Relaxed surfaces of Mn3In3PdAgRh4 (P21)

Miller indices refer to the conventional cell with roughly a = 4.6 Å, b = 6.1 Å, c = 13.8 Å, beta = 96.5°. A slab's termination, or an adsorbate's site, needn't be the most stable one. Unless it was free, the lattice is the bulk crystal's, which may come from another functional.

A (001) slab (2 Ag, 6 In, 6 Mn, 2 Pd and 8 Rh atoms, net moment 26.9 μB), relaxed in RPBE:
24
Lattice="4.5816 0 0 0 6.3335 0 0 0 25.8017" pbc="T T F"
In 0.59 4.817 7.124
Ag 2.882 3.171 7.16
Mn 0.592 1.524 7.387
Pd 2.881 6.314 7.385
Rh 0.602 3.183 9.473
Rh 0.601 6.324 9.516
In 2.893 1.599 9.603
Mn 2.893 4.749 9.588
Mn 0.607 1.586 11.769
Rh 2.898 3.183 11.804
In 0.607 4.739 11.774
Rh 2.898 6.311 11.793
Rh 0.612 0.016 13.998
In 2.904 1.573 14.028
Rh 0.613 3.144 14.008
Mn 2.904 4.753 14.033
Mn 0.617 1.583 16.214
In 0.618 4.766 16.199
Rh 2.908 0.016 16.329
Rh 2.909 3.157 16.286
Pd 0.63 3.148 18.417
Mn 2.919 4.69 18.415
Ag 0.629 0.004 18.642
In 2.921 1.65 18.678
